Relaxed structures: amorphous SiO2/HfO2 with an oxide layer of 50% Be and 50% W

Each slab has the added oxide between SiO2 below and HfO2 above. Learned potentials melted, quenched and relaxed it. DFT then relaxed only its middle, for up to 12 steps.

A slab (Be4Hf24O112Si24W4), relaxed in r2SCAN:
168
Lattice="10.5 0 0 0 10.5 0 0 0 29" pbc="T T F"
O 3.696 0.195 5.161
O 1.957 2.213 5.199
O 0.95 10.071 5.248
O 6.264 9.827 5.362
O 7.103 7.134 5.535
O 8.821 9.131 5.544
Si 2.177 0.62 5.621
O 6.562 4.452 5.629
O 9.173 5.46 5.625
O 1.336 4.87 5.715
O 0.394 7.495 5.876
Si 5.102 0.3 6.018
O 3.919 3.954 5.974
Si 7.304 8.705 5.989
Si 10.387 9.056 6.032
O 5.554 1.892 6.137
Si 2.313 3.588 6.065
Si 7.601 5.665 6.072
Si 0.138 5.901 6.226
Si 5.445 3.518 6.432
O 2.238 0.575 7.23
O 4.855 10.169 7.502
O 2.057 3.175 7.613
O 6.982 8.707 7.603
O 10.259 9.547 7.575
O 7.612 5.646 7.694
O 0.058 5.784 7.84
O 5.776 3.847 8.022
Si 1.889 1.726 8.297
O 4.657 7.613 8.407
Si 5.565 8.991 8.368
O 0.335 1.472 8.694
Si 6.919 4.729 8.826
Si 10.296 10.442 8.903
O 2.144 7.028 8.984
Si 0.875 6.03 9.22
O 2.963 1.53 9.455
O 7.963 3.703 9.526
Si 3.673 6.958 9.561
O 8.864 0.078 9.654
O 1.41 4.644 9.898
O 5.784 9.531 9.868
O 0.861 9.754 9.911
O 3.856 5.387 9.993
O 6.413 5.757 9.961
O 10.389 6.722 10.338
Si 2.701 4.664 10.918
Si 3.207 1.597 11.035
O 3.828 7.769 10.974
Si 8.342 3.564 11.1
Si 8.697 0.508 11.219
Si 5.726 10.216 11.335
O 4.659 0.947 11.361
O 8.803 2.096 11.443
O 3.145 3.178 11.413
O 9.609 4.487 11.503
Si 6.771 5.772 11.544
Si 0.977 10.021 11.504
Si 9.638 6.102 11.619
O 7.231 0.133 11.727
O 8.127 6.663 11.711
O 2.017 0.759 11.77
O 7.09 4.218 11.937
O 9.962 10.384 12.035
O 2.341 5.612 12.169
O 1.453 8.671 12.197
O 5.614 6.443 12.397
Si 4.621 7.716 12.409
O 5.354 9.142 12.485
O 10.345 6.323 13.083
Hf 1.748 7.137 13.344
O 3.698 7.546 13.744
Be 9.841 5.239 14.156
O 5.39 1.744 14.26
O 2.889 3.345 14.409
O 8.464 2.346 14.457
O 0.259 3.981 14.512
O 2.892 0.381 14.648
Be 10.026 2.522 14.561
O 0.428 1.297 14.763
O 8.62 5.592 14.863
O 1.247 8.589 14.863
W 3.824 1.842 14.989
O 2.162 5.816 15.123
Si 1.744 4.226 15.228
O 5.655 6.396 15.349
W 0.961 10.236 15.56
W 7.426 2.179 15.932
O 6.337 3.622 16.05
Hf 3.916 6.913 15.999
O 4.805 8.882 16.048
O 6.898 0.419 16.14
Hf 7.455 6.482 16.055
O 7.889 8.441 16.471
O 9.957 9.947 16.462
O 4.038 2.056 16.744
O 1.717 3.646 16.712
O 8.829 2.522 16.981
O 1.952 10.361 17.017
W 6.131 9.336 17.155
O 4.255 5.456 17.381
O 7.851 5.659 17.782
O 2.962 7.537 17.786
Hf 4.931 3.608 17.915
O 6.133 7.726 18.029
O 6.612 2.272 18.052
O 10.477 7.433 18.067
Hf 9.185 8.923 18.13
O 5.271 10.398 18.279
O 10.105 4.269 18.465
Hf 1.438 3.472 18.694
Hf 8.159 3.694 18.722
Hf 1.831 9.009 18.689
O 7.606 9.963 18.727
O 3.373 3.938 19.11
O 6.159 4.463 19.222
O 0.035 10.06 19.198
Hf 3.236 6.15 19.383
O 3.018 10.152 19.528
Hf 6.64 0.97 19.583
Hf 10.134 6.063 19.571
Hf 6.815 6.361 19.565
O 1.449 5.144 19.776
O 8.527 7.598 19.895
O 1.181 1.96 19.975
O 8.33 2.125 20.035
O 4.825 1.789 20.071
O 4.916 7.004 20.102
O 1.657 7.546 20.096
Be 0.157 0.781 20.161
Be 3.601 0.818 20.216
O 8.446 5.054 20.175
O 3.21 0.927 21.716
O 6.715 0.927 21.716
O 10.213 0.926 21.717
O 3.218 6.177 21.716
O 6.719 6.177 21.713
O 10.215 6.176 21.715
O 3.219 3.454 21.916
O 6.721 3.455 21.913
O 10.218 3.454 21.915
O 3.218 8.706 21.911
O 6.716 8.704 21.908
O 10.218 8.704 21.911
Hf 1.467 2.342 22.202
Hf 4.97 2.344 22.201
Hf 8.468 2.342 22.202
Hf 1.468 7.593 22.198
Hf 4.967 7.593 22.196
Hf 8.467 7.593 22.195
Hf 3.219 4.928 23.303
Hf 6.721 4.932 23.301
Hf 10.218 4.928 23.302
Hf 3.216 10.18 23.301
Hf 6.716 10.177 23.3
Hf 10.216 10.179 23.301
O 1.465 0.974 23.675
O 4.964 0.975 23.673
O 8.466 0.975 23.677
O 1.467 3.782 23.73
O 4.971 3.785 23.727
O 8.469 3.785 23.727
O 1.468 6.224 23.671
O 4.97 6.225 23.67
O 8.467 6.228 23.674
O 1.466 9.033 23.723
O 4.967 9.033 23.724
O 8.465 9.034 23.72

A slab (Be4Hf24O112Si24W4), relaxed in r2SCAN:
168
Lattice="10.5 0 0 0 10.5 0 0 0 29" pbc="T T F"
O 8.274 3.358 5.037
O 6.327 1.685 5.118
O 5.627 4.313 5.353
O 10.084 5.055 5.446
O 4.597 10.316 5.479
O 1.891 0.118 5.577
Si 6.782 3.162 5.609
O 0.167 2.249 5.752
Si 9.652 3.538 5.893
O 1.067 7.062 5.899
O 9.02 7.674 5.919
O 9.786 10.264 5.878
Si 5.993 0.391 6.046
O 7.184 9.766 5.981
O 3.271 8.268 6.118
O 3.303 5.57 6.194
Si 3.222 9.884 6.199
Si 0.534 0.724 6.281
Si 10.114 6.482 6.257
Si 8.67 9.215 6.409
Si 4.653 4.762 6.618
Si 2.508 6.942 6.611
O 6.888 3.154 7.237
O 4.352 3.371 7.455
O 9.363 3.619 7.476
O 5.704 0.952 7.57
O 5.41 5.811 7.584
O 9.987 6.098 7.849
O 3.261 10.345 7.751
O 0.81 0.624 7.91
Si 5.638 2.513 8.043
O 8.748 9.251 8.031
O 2.224 7.022 8.203
Si 9.175 4.836 8.515
O 6.569 7.898 8.528
Si 2.168 0.381 8.8
O 7.698 5.417 8.779
Si 6.348 6.304 8.784
Si 7.784 8.746 9.234
O 2.718 1.742 9.474
O 5.811 2.772 9.602
O 1.57 4.996 9.747
Si 1.827 6.606 9.7
O 2.042 9.732 9.922
O 9.67 4.211 9.951
O 7.157 9.999 10.034
O 5.573 6.383 10.216
O 0.569 7.374 10.334
O 8.565 7.812 10.326
Si 0.581 4.225 10.729
O 3.06 6.723 10.704
O 4.318 8.913 11.041
Si 2.695 2.1 11.057
Si 4.511 7.244 11.098
Si 9.942 8.221 11.144
O 9.986 9.816 11.136
Si 5.506 2.579 11.185
O 1.243 2.84 11.264
Si 2.848 9.653 11.326
O 3.954 3.041 11.444
Si 6.856 0.016 11.524
O 5.56 0.973 11.475
O 2.843 0.705 11.871
O 8.12 0.959 12.068
O 6.637 3.244 12.085
O 0.271 4.999 12.182
Be 9.479 0.108 12.32
O 2.111 8.794 12.436
Be 7.833 2.438 12.477
O 4.871 6.963 12.642
O 6.66 9.346 12.617
O 9.932 7.753 12.746
O 8.994 3.036 13.349
O 9.931 10.245 13.727
W 10.276 4.169 13.751
Hf 5.466 8.371 13.822
Be 2.303 8.558 13.858
Si 10.125 8.71 14.074
O 1.095 3.267 14.302
O 3.592 8.537 14.716
O 1.098 8.42 14.866
O 6.605 7.278 14.951
O 9.724 5.205 15.174
O 9.074 8.227 15.207
O 5.744 10.291 15.193
Si 7.781 7.693 15.949
Hf 2.564 8.433 16.508
O 7.099 8.887 16.91
W 5.82 10.45 16.926
O 0.287 3.58 16.997
O 8.017 3.978 17.129
W 9.63 4.911 17.122
O 8.193 6.687 17.149
O 4.164 9.411 17.24
O 7.071 1.156 17.368
O 4.559 1.489 17.357
O 3.299 6.968 17.463
O 0.23 6.348 17.557
O 5.009 4.086 18.365
O 1.8 8.999 18.412
O 2.291 1.371 18.574
O 9.447 1.613 18.635
O 2.53 3.764 18.632
Hf 7.799 2.74 18.743
O 9.325 9.217 18.664
W 4.029 2.477 18.799
O 5.92 9.58 18.841
Hf 7.644 8.078 18.881
Hf 0.685 2.64 18.985
O 9.568 4.318 19.041
Hf 4.342 7.88 18.951
O 6.063 6.818 19.095
Hf 0.223 7.705 19.129
O 5.881 2.199 19.45
O 8.895 6.755 19.786
Hf 5.573 5.02 20.043
Hf 2.232 10.356 20.061
Hf 9.392 0.079 20.196
O 3.998 1.086 20.213
Be 8.869 5.216 20.211
O 3.939 6.298 20.181
O 7.497 4.284 20.336
Hf 2.338 5.032 20.267
O 1.123 6.498 20.278
Hf 6.005 0.363 20.397
O 0.635 1.089 20.41
O 7.785 1.295 20.475
O 3.874 9.037 20.541
O 0.857 3.666 20.684
O 4.064 3.712 20.68
O 0.525 9.107 20.673
O 7.574 9.182 20.665
O 2.323 4.988 22.307
O 5.824 4.992 22.308
O 9.315 4.992 22.309
O 2.322 10.237 22.302
O 5.823 10.24 22.304
O 9.314 10.241 22.303
O 2.326 2.462 22.498
O 5.827 2.464 22.503
O 9.325 2.465 22.501
O 2.325 7.711 22.5
O 5.825 7.713 22.504
O 9.324 7.714 22.502
Hf 0.576 3.577 22.79
Hf 4.076 3.577 22.789
Hf 7.575 3.582 22.792
Hf 0.576 8.825 22.785
Hf 4.077 8.826 22.787
Hf 7.575 8.831 22.79
Hf 2.326 0.989 23.885
Hf 5.826 0.991 23.889
Hf 9.324 0.992 23.888
Hf 2.325 6.24 23.89
Hf 5.826 6.241 23.893
Hf 9.324 6.242 23.893
O 0.577 2.137 24.314
O 4.075 2.136 24.315
O 7.576 2.139 24.316
O 0.574 4.946 24.261
O 4.075 4.946 24.263
O 7.573 4.948 24.271
O 0.576 7.388 24.315
O 4.075 7.388 24.317
O 7.576 7.39 24.318
O 0.573 10.196 24.255
O 4.074 10.195 24.258
O 7.573 10.197 24.265

A slab (Be4Hf24O112Si24W4), relaxed in r2SCAN:
168
Lattice="10.5 0 0 0 10.5 0 0 0 30" pbc="T T F"
O 10.432 10.447 5.466
O 2.629 0.649 5.567
O 0.204 5.222 5.564
O 7.85 9.579 5.589
O 0.784 2.546 5.744
O 2.8 4.302 5.683
O 5.471 4.987 5.795
O 8.093 5.905 5.755
O 6.049 7.687 5.948
O 9.876 7.841 5.917
Si 1.084 0.961 6.047
O 5.212 10.276 5.963
Si 1.238 4.073 6.145
Si 9.383 9.387 6.159
O 4.524 2.376 6.279
Si 6.55 6.152 6.262
Si 9.622 6.257 6.264
Si 6.425 9.243 6.347
Si 4.026 0.804 6.435
Si 4.257 4.004 6.379
O 1.032 0.646 7.635
O 1.184 4.244 7.757
O 9.28 9.691 7.764
O 4.113 4.438 7.936
O 6.723 6.075 7.856
O 9.85 6.064 7.883
O 6.734 9.429 7.949
O 3.598 0.367 7.968
Si 8.024 10.09 8.713
Si 2.177 0.593 8.757
O 7.815 1.216 8.803
Si 0.467 5.274 8.777
O 5.628 2.714 9.082
Si 4.677 4.067 9.393
O 1.533 6.306 9.439
Si 6.431 6.43 9.426
O 2.282 1.982 9.504
Si 6.892 2.078 9.734
O 5.415 7.663 9.702
O 1.906 9.926 9.82
O 10.354 4.378 9.973
O 5.74 5.077 9.985
O 7.796 9.683 10.246
O 7.72 6.564 10.416
O 3.581 3.825 10.513
Si 2.763 2.494 10.956
Si 1.944 6.655 10.998
O 10.13 9.993 11.024
O 7.322 2.349 11.19
O 3.529 6.741 11.198
Si 4.732 7.854 11.216
Si 1.172 9.599 11.238
Si 0.44 4.19 11.491
O 1.237 8.016 11.461
O 4.158 9.271 11.603
Si 8.686 9.669 11.622
O 1.384 2.9 11.674
O 3.708 1.488 11.783
O 1.281 5.495 11.908
Si 7.51 6.935 12.025
O 5.954 7.358 12.211
O 8.505 8.209 12.253
O 9.683 3.927 12.404
Be 3.434 10.393 12.411
O 1.728 10.429 12.498
O 8.345 0.409 12.616
Si 7.384 1.707 12.749
O 7.91 5.709 13.02
O 5.944 1.128 13.07
O 4.892 3.673 13.066
Si 8.66 4.363 13.557
W 4.448 2.172 13.737
O 7.777 2.976 13.665
O 3.64 0.092 13.983
O 2.669 2.45 14.035
Hf 1.463 0.88 14.596
O 7.991 8.203 14.817
O 9.915 1.393 14.965
O 9.473 4.56 14.952
O 0.098 9.565 15.12
O 2.231 8.053 15.349
O 5.196 2.282 15.429
O 1.791 5.276 15.58
Hf 3.852 9.233 15.565
O 5.792 10.131 15.557
Be 9.4 10.48 15.554
Be 8.725 7.162 15.695
O 5.283 7.71 15.688
O 6.595 4.567 15.813
Be 0.144 5.446 15.799
O 10.275 7.002 15.809
Si 0.775 8.329 15.954
O 1.331 2.624 16.08
W 6.762 8.706 16.081
O 2.331 0.152 16.151
Hf 9.645 2.794 16.418
O 8.228 10.192 16.514
O 3.952 3.906 16.732
W 5.952 3.339 16.822
W 2.182 4.072 16.817
O 7.721 6.883 16.802
O 7.65 2.478 16.884
O 0.097 4.534 17.198
O 0.792 8.769 17.565
O 3.871 9.231 17.57
O 10.222 1.474 17.709
O 6.529 8.927 17.96
O 5.635 1.827 18.165
Hf 2.291 10.373 18.228
Hf 7.404 0.505 18.353
O 2.811 1.717 18.378
O 5.779 4.599 18.366
O 2.206 4.832 18.519
Hf 7.509 5.991 18.578
O 8.683 4.482 18.916
O 9.226 6.921 19.054
O 3.856 7.017 19.305
O 8.95 9.981 19.277
Hf 0.041 5.111 19.363
Hf 10.311 8.501 19.413
Hf 4.95 8.627 19.361
O 8.123 1.864 19.604
Hf 4.165 5.111 19.625
Hf 9.994 1.468 19.659
Hf 4.36 1.575 19.71
O 3.592 10.18 19.817
O 1.043 6.87 19.929
O 0.953 10.316 19.877
O 6.139 10.467 19.942
O 0.57 3.219 20.039
O 6.546 6.939 20.033
O 3.682 3.327 20.294
O 10.327 5.181 21.533
O 4.982 5.356 21.506
O 5.057 8.595 21.455
O 10.287 8.554 21.584
O 10.344 1.383 21.697
O 5.147 1.622 21.734
O 2.413 5.126 21.736
O 2.335 8.588 21.677
O 2.352 1.469 21.822
Hf 1.512 3.333 21.964
O 7.607 4.826 22.026
Hf 1.306 6.788 21.982
Hf 1.224 10.284 22.047
Hf 6.339 10.282 21.97
Hf 6.548 6.652 22.153
O 7.583 8.678 22.197
O 7.658 1.194 22.622
Hf 6.459 3.131 23.112
Hf 3.822 8.56 23.091
Hf 9.186 5.012 23.21
Hf 3.942 5.261 23.245
Hf 9.244 8.353 23.248
Hf 3.874 1.374 23.344
Hf 9.419 1.674 23.343
O 3.098 3.338 23.414
O 0.183 3.337 23.489
O 5.171 7.09 23.527
O 5.117 10.097 23.54
O 10.492 6.764 23.552
O 2.679 6.878 23.581
O 8.052 6.704 23.671
O 2.568 10.221 23.653
O 10.091 10.249 23.696
O 5.63 4.617 24.031
O 8.27 3.284 24.052
O 5.4 2.064 24.352

A slab (Be4Hf24O112Si24W4), relaxed in r2SCAN:
168
Lattice="10.5 0 0 0 10.5 0 0 0 29" pbc="T T F"
O 8.019 7.15 5.15
O 6.321 9.27 5.255
O 5.318 6.712 5.402
O 4.869 4.063 5.543
O 8.17 0.663 5.605
Si 6.573 7.713 5.728
O 5.598 1.404 5.777
O 0.346 6.641 5.797
Si 6.651 0.181 6.042
O 3.066 2.214 5.955
O 2.818 5.676 6.048
Si 4.449 5.534 6.143
O 0.367 1.914 6.193
Si 9.285 6.987 6.189
Si 4.62 2.615 6.275
O 8.524 3.012 6.374
Si 9.27 1.555 6.47
O 1.88 10.378 6.52
Si 1.857 1.486 6.752
Si 1.638 6.504 6.799
O 9.398 8.479 6.841
O 8.886 5.684 7.071
O 2.342 7.92 7.119
O 6.735 7.722 7.348
Si 8.494 4.187 7.487
O 6.513 10.289 7.64
O 4.791 5.529 7.738
O 9.37 0.597 7.794
Si 1.972 9.331 7.754
O 4.869 2.918 7.877
Si 9.541 9.507 8.097
O 7.057 4.287 8.187
O 2.27 1.735 8.34
O 1.124 5.967 8.265
O 9.59 3.572 8.515
Si 5.484 4.293 8.532
Si 6.81 8.898 8.458
O 0.569 9.319 8.59
O 3.149 9.835 8.746
O 8.317 9.048 9.088
Si 2.977 0.761 9.474
O 5.653 8.547 9.513
Si 1.102 5.966 9.886
Si 9.747 3.715 10.13
O 5.304 4.584 10.098
O 4.391 0.993 10.24
O 2.41 5.108 10.273
O 10.225 5.254 10.361
O 1.867 0.642 10.632
O 1.232 7.358 10.738
O 0.31 2.689 10.755
O 8.348 3.376 10.842
Si 5.163 8.392 11.042
O 3.552 8.403 11.349
Si 1.517 1.941 11.511
O 2.865 2.85 11.484
Si 5.446 5.339 11.535
O 5.728 6.939 11.519
Si 5.177 0.773 11.648
O 6.342 1.893 11.634
Si 2.692 4.438 11.718
O 5.757 9.737 11.743
Si 2.047 8.146 11.894
Si 7.317 3.117 12.047
O 6.626 4.562 12.308
O 4.044 5.092 12.302
O 1.226 9.384 12.456
O 1.414 4.602 12.647
O 9.54 0.251 13.033
O 1.26 1.486 13.038
O 4.338 0.88 13.055
O 2.191 7.262 13.332
Si 0.574 0.022 13.425
O 8.044 2.617 13.421
Be 8.792 1.29 13.741
Be 0.926 4.361 14.001
O 5.505 3.058 14.239
O 8.614 8.695 14.406
O 10.008 4.05 14.462
Hf 4.832 1.272 14.88
O 4.722 5.543 14.957
O 0.938 10.22 14.965
O 6.405 0.04 15.099
O 1.857 4.969 15.134
W 1.961 6.739 15.069
O 7.408 4.721 15.243
O 9.004 1.513 15.304
W 8.712 3.305 15.438
W 5.604 4.251 15.618
W 7.586 9.202 15.649
O 0.452 7.267 15.801
O 3.237 0.708 16.006
O 6.637 7.754 16.037
Be 1.769 0.196 16.088
O 3.245 7.339 16.129
O 4.345 2.976 16.41
O 6.989 2.731 16.534
O 9.625 3.493 16.989
O 8.536 9.396 17.2
O 5.651 5.32 17.548
O 1.376 0.659 17.633
O 8.692 6.556 17.656
Hf 3.409 1.766 17.841
O 5.228 0.528 17.868
O 1.585 5.923 17.869
O 1.681 8.52 17.875
Hf 6.85 7.05 18.034
Hf 10.462 7.227 18.038
O 5.016 8.104 18.078
O 8.605 1.256 18.246
Hf 3.222 7.284 18.239
Hf 6.675 2.005 18.347
Hf 10.448 2.123 18.285
O 1.881 3.067 18.401
O 4.808 2.855 18.939
O 7.038 8.72 19.322
Hf 8.593 10.007 19.318
O 10.205 8.792 19.355
Hf 5.14 9.684 19.393
Hf 1.585 9.868 19.379
O 7.252 3.573 19.54
Hf 1.408 4.727 19.45
Hf 5.385 4.66 19.46
O 3.271 0.692 19.691
O 10.107 3.569 19.655
O 3.441 5.694 19.712
O 3.288 8.652 19.774
O 6.801 0.642 19.936
O 10.491 0.77 19.887
O 6.698 6.141 19.881
O 0.037 6.17 19.856
Be 8.651 3.97 20.134
O 1.627 4.795 21.523
O 5.122 4.796 21.526
O 8.632 4.799 21.526
O 1.622 10.046 21.518
O 5.132 10.047 21.519
O 8.627 10.048 21.519
O 1.631 2.074 21.707
O 5.125 2.075 21.712
O 8.628 2.074 21.712
O 1.628 7.32 21.716
O 5.127 7.323 21.714
O 8.625 7.323 21.714
Hf 3.377 0.957 21.997
Hf 6.877 0.957 22
Hf 10.379 0.955 21.999
Hf 3.377 6.204 22.009
Hf 6.876 6.207 22.006
Hf 10.376 6.204 22.009
Hf 1.629 3.539 23.105
Hf 5.126 3.54 23.107
Hf 8.63 3.54 23.105
Hf 1.627 8.79 23.103
Hf 5.128 8.791 23.103
Hf 8.627 8.794 23.104
O 3.377 2.387 23.532
O 6.877 2.393 23.528
O 10.38 2.39 23.525
O 3.373 4.83 23.482
O 6.877 4.833 23.477
O 10.381 4.832 23.483
O 3.379 7.641 23.535
O 6.875 7.643 23.532
O 10.375 7.643 23.531
O 3.374 10.081 23.465
O 6.879 10.086 23.475
O 10.376 10.084 23.474

A slab (Be4Hf24O112Si24W4), relaxed in r2SCAN:
168
Lattice="10.5 0 0 0 10.5 0 0 0 29" pbc="T T F"
O 5.676 0.878 5.035
O 5.989 3.707 5.167
O 4.788 8.552 5.251
O 7.83 5.786 5.443
O 5.156 6.067 5.798
Si 5.959 2.256 5.917
Si 6.423 5.077 5.943
O -0.001 6.681 5.89
O 2.629 6.923 5.929
Si 5.198 10.013 5.854
Si 4.192 7.309 6.157
O 2.158 2.069 6.311
O 1.403 4.589 6.307
Si 8.938 6.659 6.297
O 8.448 8.192 6.29
O 8.978 0.225 6.525
O 7.445 2.252 6.54
O 3.774 10.405 6.523
Si 1.363 6.176 6.63
O 10.113 2.678 6.833
O 6.44 9.789 6.875
O 4.737 2.256 7.017
Si 1.163 3.161 6.993
Si 3.377 1.341 7.107
Si 8.837 1.728 7.138
Si 8.029 9.513 7.083
O 6.666 4.734 7.537
O 8.926 6.031 7.808
O 4.245 7.67 7.755
O 1.363 6.406 8.258
O 6.693 7.176 8.378
O 1.645 3.34 8.549
Si 7.486 5.762 8.491
O 2.813 1.052 8.604
O 8.643 1.626 8.745
O 8.263 9.516 8.693
Si 5.213 7.354 8.995
O 6.174 0.822 9.306
Si 2.664 2.419 9.447
Si 7.764 0.446 9.476
O 4.205 2.91 9.64
Si 0.612 6.558 9.645
O 4.646 6.001 9.742
O 10.073 7.807 9.727
O 7.665 5.324 10.026
O 5.228 8.508 10.133
Si 5.486 2.018 10.233
O 6.764 2.984 10.42
O 0.247 5.133 10.41
O 1.879 2.093 10.787
O 1.461 7.18 10.983
O 8.078 0.488 11.076
Si 7.148 4.321 11.224
Si 0.185 8.289 11.194
Si 4.478 5.674 11.332
O 0.676 9.788 11.404
O 4.961 1.446 11.596
O 3.047 4.874 11.629
O 5.716 4.816 11.85
Si 5.43 8.285 11.752
O 6.963 7.727 11.938
W 1.246 4.915 12.005
Hf 1.188 1.01 12.208
O 4.419 7.056 12.152
O 9.635 7.795 12.3
Be 4.435 0.349 12.415
O 8.214 4.12 12.388
O 5.115 9.535 12.645
Si 8.242 0.663 12.689
O 0.768 3.335 12.677
O 9.71 1.354 12.904
Si 8.173 8.106 12.934
O 2.957 0.544 12.984
O 8.107 9.672 13.229
O 0.922 5.919 13.33
O 7.229 1.445 13.759
Be 10.368 2.485 13.893
Be 8.256 4.028 13.915
O 8.037 7.346 14.327
O 1.232 1.592 14.373
O 4.712 1.543 14.537
O 9.524 3.429 14.703
W 2.946 1.082 14.95
O 7.354 4.823 14.875
O 9.66 9.936 15.139
W 6.385 1.035 15.45
Si 7.987 6.167 15.42
O 3.135 9.891 15.438
O 6.056 9.821 15.609
Be 10.034 4.339 15.789
O 9.57 5.843 15.831
O 7.916 1.439 16.417
O 3.005 1.981 16.475
O 0.77 8.192 16.591
O 3.931 6.987 16.659
W 10.292 9.712 16.692
O 7.334 6.812 16.759
Hf 4.372 8.852 16.814
O 0.683 4.245 16.877
O 5.512 1.604 16.981
O 0.672 0.685 17.072
Hf 0.491 6.315 17.323
O 3.525 4.415 17.561
Si 3.58 5.983 17.925
O 8.959 9.333 17.981
O 3.039 9.483 18.03
O 8.966 3.87 18.101
O 5.926 8.858 18.192
Hf 7.595 2.378 18.256
Hf 4.069 2.648 18.305
O 6 3.591 18.322
Hf 0.53 2.805 18.373
O 2.086 6.372 18.414
Hf 7.62 7.653 18.484
O 9.62 6.637 18.685
O 9.568 1.552 18.947
O 2.148 1.853 19.042
O 4.725 6.288 19.026
O 4.442 0.935 19.444
O 7.273 0.864 19.529
Hf 2.553 10.373 19.719
Hf 9.087 4.941 19.828
O 7.377 6.186 19.774
Hf 5.741 4.839 19.88
Hf 5.743 10.039 19.869
Hf 9.188 10.351 19.874
O 0.585 9.673 20.033
O 0.328 3.855 20.056
O 4.21 3.597 20.235
O 7.592 3.647 20.328
O 7.655 8.93 20.27
O 4.025 9.078 20.402
O 2.315 4.945 21.951
O 5.812 4.948 21.95
O 9.306 4.949 21.951
O 2.314 10.195 21.951
O 5.814 10.199 21.952
O 9.306 10.2 21.953
O 2.318 2.419 22.143
O 5.819 2.422 22.148
O 9.318 2.423 22.148
O 2.319 7.67 22.144
O 5.819 7.672 22.149
O 9.317 7.674 22.148
Hf 0.568 3.536 22.435
Hf 4.068 3.537 22.435
Hf 7.567 3.539 22.438
Hf 0.569 8.786 22.436
Hf 4.069 8.786 22.436
Hf 7.567 8.789 22.44
Hf 2.318 0.95 23.535
Hf 5.818 0.951 23.538
Hf 9.317 0.953 23.538
Hf 2.319 6.199 23.534
Hf 5.819 6.199 23.537
Hf 9.317 6.202 23.536
O 0.565 4.907 23.903
O 4.068 4.905 23.907
O 7.563 4.909 23.91
O 0.565 10.157 23.905
O 4.069 10.156 23.908
O 7.563 10.16 23.912
O 0.571 2.098 23.962
O 4.066 2.098 23.962
O 7.569 2.101 23.964
O 0.571 7.347 23.961
O 4.068 7.347 23.962
O 7.57 7.35 23.964
